Relaxed structures from a DFT study of ZnMe2 adsorbed on hydroxylated wurtzite ZnO(0001), with 5.6 bridging OH per nm²

They can include metastable forms and reference structures, such as a clean host or a free molecule. Learned potentials proposed many of the starting structures, and made any amorphous part.

A slab (C2H18O54Zn49), relaxed in r2SCAN+rVV10 with the first 54 atoms held:
123
Lattice="11.174 0 0 -5.587 9.677 0 0 0 33" pbc="T T F"
H 0.863 1.576 5
H 6.45 1.576 5
H 0.863 4.802 5
H 6.45 4.801 5
H 0.863 8.027 5
H 6.45 8.027 5
O 0.86 1.577 5.964
O 6.447 1.577 5.964
O 3.672 3.197 5.997
O 9.259 3.197 5.997
O 0.86 4.803 5.964
O 6.447 4.803 5.964
O -1.915 6.423 5.997
O 3.672 6.423 5.997
O 0.86 8.028 5.964
O 6.447 8.029 5.964
O -1.915 9.648 5.997
O 3.672 9.649 5.997
Zn 4.475 1.585 6.592
Zn 10.062 1.585 6.592
Zn 1.898 3.19 6.626
Zn 7.486 3.19 6.626
Zn -1.112 4.81 6.592
Zn 4.475 4.81 6.592
Zn -3.688 6.416 6.626
Zn 1.899 6.416 6.626
Zn -1.112 8.036 6.592
Zn 4.475 8.036 6.592
Zn -3.688 9.642 6.626
Zn 1.898 9.642 6.626
O 4.606 1.587 8.586
O 10.193 1.587 8.586
O 1.752 3.179 8.559
O 7.339 3.179 8.559
O -0.981 4.812 8.586
O 4.606 4.812 8.586
O 1.752 6.405 8.559
O 7.339 6.405 8.559
O -0.981 8.038 8.586
O 4.606 8.038 8.586
O -3.836 9.63 8.559
O 1.752 9.63 8.559
Zn 3.638 3.2 9.166
Zn 9.225 3.2 9.166
Zn -1.949 6.425 9.166
Zn 3.638 6.425 9.166
Zn -1.949 9.651 9.166
Zn 3.638 9.651 9.166
Zn 0.864 1.565 9.272
Zn 6.451 1.565 9.272
Zn 0.864 4.791 9.272
Zn 6.451 4.79 9.272
Zn 0.864 8.016 9.272
Zn 6.451 8.016 9.272
O 3.634 0.01 11.135
O 3.602 3.137 11.133
O 9.168 3.205 11.133
O 3.611 6.389 11.124
O -1.985 6.454 11.145
O 3.586 9.614 11.139
O 0.826 1.591 11.198
O 6.495 1.574 11.242
O 0.864 4.793 11.211
O 6.485 4.83 11.23
O 0.882 7.998 11.239
O 6.458 8.04 11.23
Zn 10.104 1.575 11.709
Zn -1.04 4.814 11.7
Zn 4.561 4.761 11.67
Zn 4.544 8.007 11.719
Zn -1.027 8.069 11.729
Zn 1.797 0.011 11.838
Zn 4.61 1.586 11.827
Zn 1.773 3.176 11.895
Zn 1.806 6.372 11.908
Zn 7.382 6.444 11.928
Zn 7.365 3.204 11.958
Zn 1.778 9.622 11.955
O 10.009 1.552 13.64
O 4.564 4.661 13.586
O -1.086 4.855 13.633
O 4.536 7.921 13.669
O -1.039 8.143 13.681
O 1.779 0.092 13.79
O 4.711 1.581 13.784
O 1.727 3.152 13.849
O 1.86 6.274 13.901
O 7.367 3.319 13.951
O -3.779 6.555 13.979
O 1.785 9.493 13.954
Zn 3.618 3.126 14.348
Zn -1.844 6.49 14.332
Zn 3.649 0.051 14.396
Zn 9.271 3.217 14.351
Zn 6.324 4.912 14.427
Zn 3.762 6.265 14.359
Zn 0.782 7.864 14.387
Zn 6.348 8.205 14.358
Zn 3.694 9.569 14.352
Zn 0.631 1.601 14.524
Zn 0.686 4.739 14.539
Zn 6.445 1.577 14.733
O 5.348 9.563 15.646
O -0.306 3.204 15.671
O -0.223 6.528 15.671
O 5.09 5.752 15.849
O 3.599 0.289 16.337
O 3.784 3.248 16.29
H 4.235 4.088 16.478
H 5.391 6.371 16.521
H 8.214 1.508 16.582
C 7.116 1.565 16.603
H -0.388 3.201 16.628
H -0.244 6.577 16.63
H 5.322 9.576 16.607
H -1.92 9.15 16.838
H 6.771 0.708 17.189
H 6.864 2.472 17.162
Zn 4.15 1.809 17.478
C 4.593 1.553 19.347
H 5.046 0.573 19.513
H 5.303 2.306 19.694
H 3.705 1.621 19.98

A slab (C2H18O54Zn49), relaxed in r2SCAN+rVV10 with the first 54 atoms held:
123
Lattice="11.174 0 0 -5.587 9.677 0 0 0 33" pbc="T T F"
H 0.863 1.576 5
H 6.45 1.576 5
H 0.863 4.802 5
H 6.45 4.801 5
H 0.863 8.027 5
H 6.45 8.027 5
O 0.86 1.577 5.964
O 6.447 1.577 5.964
O 3.672 3.197 5.997
O 9.259 3.197 5.997
O 0.86 4.803 5.964
O 6.447 4.803 5.964
O -1.915 6.423 5.997
O 3.672 6.423 5.997
O 0.86 8.028 5.964
O 6.447 8.029 5.964
O -1.915 9.648 5.997
O 3.672 9.649 5.997
Zn 4.475 1.585 6.592
Zn 10.062 1.585 6.592
Zn 1.898 3.19 6.626
Zn 7.486 3.19 6.626
Zn -1.112 4.81 6.592
Zn 4.475 4.81 6.592
Zn -3.688 6.416 6.626
Zn 1.899 6.416 6.626
Zn -1.112 8.036 6.592
Zn 4.475 8.036 6.592
Zn -3.688 9.642 6.626
Zn 1.898 9.642 6.626
O 4.606 1.587 8.586
O 10.193 1.587 8.586
O 1.752 3.179 8.559
O 7.339 3.179 8.559
O -0.981 4.812 8.586
O 4.606 4.812 8.586
O 1.752 6.405 8.559
O 7.339 6.405 8.559
O -0.981 8.038 8.586
O 4.606 8.038 8.586
O -3.836 9.63 8.559
O 1.752 9.63 8.559
Zn 3.638 3.2 9.166
Zn 9.225 3.2 9.166
Zn -1.949 6.425 9.166
Zn 3.638 6.425 9.166
Zn -1.949 9.651 9.166
Zn 3.638 9.651 9.166
Zn 0.864 1.565 9.272
Zn 6.451 1.565 9.272
Zn 0.864 4.791 9.272
Zn 6.451 4.79 9.272
Zn 0.864 8.016 9.272
Zn 6.451 8.016 9.272
O 3.579 3.183 11.114
O 9.187 3.223 11.143
O 3.588 6.415 11.11
O -1.993 9.607 11.146
O 3.573 9.646 11.116
O 0.888 1.548 11.217
O 6.48 1.602 11.221
O 0.878 4.793 11.247
O 6.463 4.791 11.22
O -1.974 6.41 11.173
O 6.471 8.037 11.218
O 0.87 8.058 11.232
Zn 4.559 1.569 11.654
Zn 10.141 1.582 11.655
Zn 4.547 4.797 11.671
Zn 4.553 8.035 11.656
Zn -1.018 4.798 11.791
Zn -1.016 8.026 11.779
Zn 1.782 3.154 11.92
Zn 1.784 6.44 11.898
Zn 7.346 6.413 11.905
Zn 1.778 9.672 11.945
Zn 7.381 3.2 11.971
Zn -3.8 9.632 11.974
O 4.526 1.57 13.565
O 10.12 1.554 13.565
O 4.482 4.791 13.588
O 4.512 8.019 13.57
O -0.972 4.804 13.78
O -0.984 7.985 13.759
O 7.382 0.06 13.948
O 1.787 3.092 13.927
O 7.329 6.416 13.896
O 1.798 6.491 13.878
O 7.404 3.233 13.969
O -3.792 9.62 13.982
Zn -1.959 6.394 14.248
Zn 3.703 3.163 14.308
Zn 3.704 6.418 14.303
Zn 3.711 9.631 14.287
Zn 9.313 3.141 14.401
Zn 0.932 4.794 14.42
Zn -1.886 9.662 14.366
Zn 0.639 1.54 14.579
Zn 6.233 1.655 14.577
Zn 6.225 4.816 14.56
Zn 6.232 8.015 14.561
Zn 0.805 8.162 14.614
O 5.152 0.207 15.729
O 5.259 3.246 15.674
O 5.264 6.403 15.672
O 5.218 9.526 15.709
O -0.597 2.746 15.922
O 0.854 4.919 16.387
H -0.922 2.061 16.514
H 0.291 4.126 16.525
H -2.655 5.712 16.481
Zn -0.097 6.589 16.463
H -2.641 7.492 16.503
H 1.878 8.799 16.461
H 5.12 3.205 16.623
H 5.135 6.359 16.623
H 5.077 9.339 16.641
H 5.056 0.154 16.682
H 2.407 7.119 16.722
C 1.547 7.792 16.737
C -2.067 6.596 16.758
H 1.25 7.917 17.79
H -2.047 6.565 17.858

A slab (C2H18O54Zn49), relaxed in r2SCAN+rVV10 with the first 54 atoms held:
123
Lattice="11.174 0 0 -5.587 9.677 0 0 0 33" pbc="T T F"
H 0.863 1.576 5
H 6.45 1.576 5
H 0.863 4.802 5
H 6.45 4.801 5
H 0.863 8.027 5
H 6.45 8.027 5
O 0.86 1.577 5.964
O 6.447 1.577 5.964
O 3.672 3.197 5.997
O 9.259 3.197 5.997
O 0.86 4.803 5.964
O 6.447 4.803 5.964
O -1.915 6.423 5.997
O 3.672 6.423 5.997
O 0.86 8.028 5.964
O 6.447 8.029 5.964
O -1.915 9.648 5.997
O 3.672 9.649 5.997
Zn 4.475 1.585 6.592
Zn 10.062 1.585 6.592
Zn 1.898 3.19 6.626
Zn 7.486 3.19 6.626
Zn -1.112 4.81 6.592
Zn 4.475 4.81 6.592
Zn -3.688 6.416 6.626
Zn 1.899 6.416 6.626
Zn -1.112 8.036 6.592
Zn 4.475 8.036 6.592
Zn -3.688 9.642 6.626
Zn 1.898 9.642 6.626
O 4.606 1.587 8.586
O 10.193 1.587 8.586
O 1.752 3.179 8.559
O 7.339 3.179 8.559
O -0.981 4.812 8.586
O 4.606 4.812 8.586
O 1.752 6.405 8.559
O 7.339 6.405 8.559
O -0.981 8.038 8.586
O 4.606 8.038 8.586
O -3.836 9.63 8.559
O 1.752 9.63 8.559
Zn 3.638 3.2 9.166
Zn 9.225 3.2 9.166
Zn -1.949 6.425 9.166
Zn 3.638 6.425 9.166
Zn -1.949 9.651 9.166
Zn 3.638 9.651 9.166
Zn 0.864 1.565 9.272
Zn 6.451 1.565 9.272
Zn 0.864 4.791 9.272
Zn 6.451 4.79 9.272
Zn 0.864 8.016 9.272
Zn 6.451 8.016 9.272
O 3.588 3.182 11.127
O 9.193 3.204 11.126
O -1.995 6.432 11.125
O 3.601 6.411 11.126
O -2.017 9.649 11.12
O 3.567 9.644 11.142
O 0.869 1.579 11.224
O 6.484 1.577 11.246
O 0.89 4.781 11.223
O 6.474 4.822 11.223
O 0.891 8.022 11.243
O 6.457 8.026 11.222
Zn 4.551 1.569 11.684
Zn 10.139 1.577 11.704
Zn -1.022 4.825 11.691
Zn 4.56 4.792 11.687
Zn -1.038 8.049 11.686
Zn 4.553 8.034 11.703
Zn 7.388 3.22 11.905
Zn 1.796 6.385 11.918
Zn -3.827 9.641 11.946
Zn 1.786 3.17 11.963
Zn 7.378 6.436 11.957
Zn 1.773 9.633 11.972
O 4.57 1.538 13.611
O 10.068 1.581 13.631
O 4.549 4.752 13.614
O -1.032 4.864 13.617
O 4.488 8.027 13.629
O -1.039 8.099 13.61
O 7.421 3.272 13.915
O 1.826 6.341 13.919
O 7.41 6.454 13.946
O -3.863 9.644 13.92
O 1.819 3.15 13.957
O 1.723 9.634 14.071
Zn 3.725 3.144 14.341
Zn -1.845 3.243 14.313
Zn 3.73 6.374 14.314
Zn -1.853 6.478 14.347
Zn -1.959 9.65 14.344
Zn 6.343 1.687 14.399
Zn 3.69 9.639 14.362
Zn 6.293 4.85 14.538
Zn 0.716 7.921 14.455
Zn 0.653 1.567 14.611
Zn 0.705 4.763 14.568
Zn 6.248 8.036 14.605
O 5.314 3.036 15.696
O -0.293 3.238 15.669
O 5.289 6.36 15.666
O -0.249 6.543 15.676
O 5.253 9.639 15.71
O 4.299 0.053 16.192
H 4.576 0.972 16.308
H -3.264 7.033 16.499
H -0.331 3.245 16.629
H 5.25 6.384 16.626
H -0.438 6.776 16.59
H 2.151 2.429 16.729
H 5.262 3.117 16.653
H 5.208 9.657 16.671
Zn -3.083 9.565 17.195
C -3.312 7.627 17.42
C 2.065 1.763 17.597
H -4.236 7.343 17.931
H 1.07 1.921 18.026
H -2.483 7.286 18.052
H 2.787 2.127 18.338

A slab (C2H18O54Zn49), relaxed in r2SCAN+rVV10 with the first 54 atoms held:
123
Lattice="11.174 0 0 -5.587 9.677 0 0 0 33" pbc="T T F"
H 0.863 1.576 5
H 6.45 1.576 5
H 0.863 4.802 5
H 6.45 4.801 5
H 0.863 8.027 5
H 6.45 8.027 5
O 0.86 1.577 5.964
O 6.447 1.577 5.964
O 3.672 3.197 5.997
O 9.259 3.197 5.997
O 0.86 4.803 5.964
O 6.447 4.803 5.964
O -1.915 6.423 5.997
O 3.672 6.423 5.997
O 0.86 8.028 5.964
O 6.447 8.029 5.964
O -1.915 9.648 5.997
O 3.672 9.649 5.997
Zn 4.475 1.585 6.592
Zn 10.062 1.585 6.592
Zn 1.898 3.19 6.626
Zn 7.486 3.19 6.626
Zn -1.112 4.81 6.592
Zn 4.475 4.81 6.592
Zn -3.688 6.416 6.626
Zn 1.899 6.416 6.626
Zn -1.112 8.036 6.592
Zn 4.475 8.036 6.592
Zn -3.688 9.642 6.626
Zn 1.898 9.642 6.626
O 4.606 1.587 8.586
O 10.193 1.587 8.586
O 1.752 3.179 8.559
O 7.339 3.179 8.559
O -0.981 4.812 8.586
O 4.606 4.812 8.586
O 1.752 6.405 8.559
O 7.339 6.405 8.559
O -0.981 8.038 8.586
O 4.606 8.038 8.586
O -3.836 9.63 8.559
O 1.752 9.63 8.559
Zn 3.638 3.2 9.166
Zn 9.225 3.2 9.166
Zn -1.949 6.425 9.166
Zn 3.638 6.425 9.166
Zn -1.949 9.651 9.166
Zn 3.638 9.651 9.166
Zn 0.864 1.565 9.272
Zn 6.451 1.565 9.272
Zn 0.864 4.791 9.272
Zn 6.451 4.79 9.272
Zn 0.864 8.016 9.272
Zn 6.451 8.016 9.272
O 3.598 3.192 11.118
O 9.171 3.182 11.127
O -1.991 6.421 11.12
O 3.595 6.443 11.133
O -2.032 9.643 11.136
O 3.593 9.637 11.135
O 0.888 1.58 11.242
O 6.464 1.56 11.229
O 0.89 4.822 11.218
O 6.474 4.778 11.217
O 0.873 8.038 11.229
O 6.479 8.018 11.243
Zn 4.55 1.568 11.686
Zn 10.14 1.573 11.697
Zn -1.028 4.801 11.662
Zn 4.558 4.815 11.666
Zn -1.039 8.042 11.694
Zn 4.568 8.043 11.735
Zn 1.795 3.215 11.91
Zn 7.364 3.168 11.948
Zn 1.785 6.434 11.944
Zn 7.38 6.382 11.919
Zn -3.826 9.636 11.979
Zn 1.79 9.636 11.965
O 4.498 1.561 13.612
O 10.142 1.577 13.629
O -1.046 4.793 13.581
O 4.531 4.818 13.582
O -1.095 8.046 13.622
O 4.604 8.06 13.677
O 7.377 3.139 13.948
O 1.823 3.286 13.91
O 7.414 6.29 13.914
O 1.803 6.459 13.941
O 1.816 9.634 13.959
O -3.868 9.653 14.042
Zn 3.732 3.204 14.307
Zn 9.279 3.2 14.304
Zn -1.853 6.399 14.314
Zn 3.703 6.428 14.321
Zn -1.907 9.647 14.368
Zn 3.73 9.645 14.391
Zn 0.725 1.746 14.46
Zn 0.678 4.857 14.546
Zn 6.349 7.82 14.547
Zn 6.25 1.541 14.571
Zn 6.247 4.728 14.565
Zn 0.667 8.05 14.569
O -0.353 3.224 15.677
O 5.288 3.172 15.68
O 5.214 6.33 15.678
O -0.278 6.41 15.678
O -0.299 9.64 15.698
O 10.437 0.1 16.091
H 2.118 2.548 16.391
H -3.712 6.862 16.425
Zn -4.305 9.63 16.418
H 10.22 0.96 16.472
H 5.11 3.219 16.623
H -0.352 3.282 16.636
H -0.437 6.397 16.625
H 5.142 6.504 16.62
H -2.392 7.994 16.723
H -0.411 9.665 16.651
C -3.473 7.847 16.828
C 2.087 1.672 17.046
H 3.122 1.458 17.335
H -3.682 7.783 17.904
H 1.556 1.99 17.951

A slab (C2H18O54Zn49), relaxed in r2SCAN+rVV10 with the first 54 atoms held:
123
Lattice="11.174 0 0 -5.587 9.677 0 0 0 33" pbc="T T F"
H 0.863 1.576 5
H 6.45 1.576 5
H 0.863 4.802 5
H 6.45 4.801 5
H 0.863 8.027 5
H 6.45 8.027 5
O 0.86 1.577 5.964
O 6.447 1.577 5.964
O 3.672 3.197 5.997
O 9.259 3.197 5.997
O 0.86 4.803 5.964
O 6.447 4.803 5.964
O -1.915 6.423 5.997
O 3.672 6.423 5.997
O 0.86 8.028 5.964
O 6.447 8.029 5.964
O -1.915 9.648 5.997
O 3.672 9.649 5.997
Zn 4.475 1.585 6.592
Zn 10.062 1.585 6.592
Zn 1.898 3.19 6.626
Zn 7.486 3.19 6.626
Zn -1.112 4.81 6.592
Zn 4.475 4.81 6.592
Zn -3.688 6.416 6.626
Zn 1.899 6.416 6.626
Zn -1.112 8.036 6.592
Zn 4.475 8.036 6.592
Zn -3.688 9.642 6.626
Zn 1.898 9.642 6.626
O 4.606 1.587 8.586
O 10.193 1.587 8.586
O 1.752 3.179 8.559
O 7.339 3.179 8.559
O -0.981 4.812 8.586
O 4.606 4.812 8.586
O 1.752 6.405 8.559
O 7.339 6.405 8.559
O -0.981 8.038 8.586
O 4.606 8.038 8.586
O -3.836 9.63 8.559
O 1.752 9.63 8.559
Zn 3.638 3.2 9.166
Zn 9.225 3.2 9.166
Zn -1.949 6.425 9.166
Zn 3.638 6.425 9.166
Zn -1.949 9.651 9.166
Zn 3.638 9.651 9.166
Zn 0.864 1.565 9.272
Zn 6.451 1.565 9.272
Zn 0.864 4.791 9.272
Zn 6.451 4.79 9.272
Zn 0.864 8.016 9.272
Zn 6.451 8.016 9.272
O 9.189 0.024 11.133
O 3.586 3.223 11.139
O 9.22 3.15 11.135
O -1.985 6.383 11.145
O 3.611 6.448 11.124
O -2.006 9.632 11.132
O 0.908 1.576 11.242
O 6.413 1.559 11.198
O 0.882 4.829 11.239
O 6.458 4.786 11.23
O 0.864 8.034 11.211
O 6.485 7.997 11.23
Zn 4.517 1.585 11.709
Zn -1.027 4.769 11.728
Zn 4.544 4.83 11.719
Zn -1.041 8.023 11.7
Zn 4.561 8.077 11.671
Zn 10.197 1.574 11.827
Zn 7.384 3.138 11.837
Zn 7.382 6.383 11.928
Zn 1.807 6.455 11.908
Zn 1.773 9.651 11.896
Zn 1.778 3.205 11.955
Zn -3.809 9.624 11.957
O 4.422 1.605 13.64
O -1.086 7.979 13.633
O 4.564 8.173 13.586
O -1.039 4.691 13.681
O 4.537 4.913 13.669
O 7.314 0.001 13.85
O -0.876 1.577 13.784
O 7.365 3.061 13.79
O 1.861 6.557 13.901
O 1.785 3.338 13.955
O 7.395 6.276 13.979
O -3.807 9.512 13.95
Zn 9.206 0.032 14.349
Zn -1.844 6.344 14.332
Zn 9.236 3.107 14.396
Zn 3.694 3.265 14.352
Zn 6.348 4.625 14.358
Zn 0.782 4.967 14.387
Zn 3.763 6.569 14.359
Zn 6.324 7.919 14.427
Zn -1.903 9.617 14.351
Zn 6.218 1.553 14.523
Zn 0.685 8.091 14.54
Zn 0.858 1.578 14.733
O 5.347 3.27 15.646
O -0.222 6.307 15.67
O -0.307 9.629 15.67
O 5.09 7.083 15.849
O 9.183 2.873 16.337
O 3.785 9.591 16.291
H 5.39 6.463 16.52
H 4.236 8.752 16.481
C 1.526 1.583 16.604
H 2.624 1.645 16.587
H 5.322 3.26 16.607
H -0.242 6.26 16.63
H -0.389 9.635 16.628
H -1.92 3.69 16.837
H 1.276 0.67 17.155
H 1.175 2.433 17.196
Zn 9.735 1.354 17.479
C 10.173 1.618 19.348
H -0.626 2.629 19.526
H -0.23 0.919 19.677
H 9.299 1.472 19.987
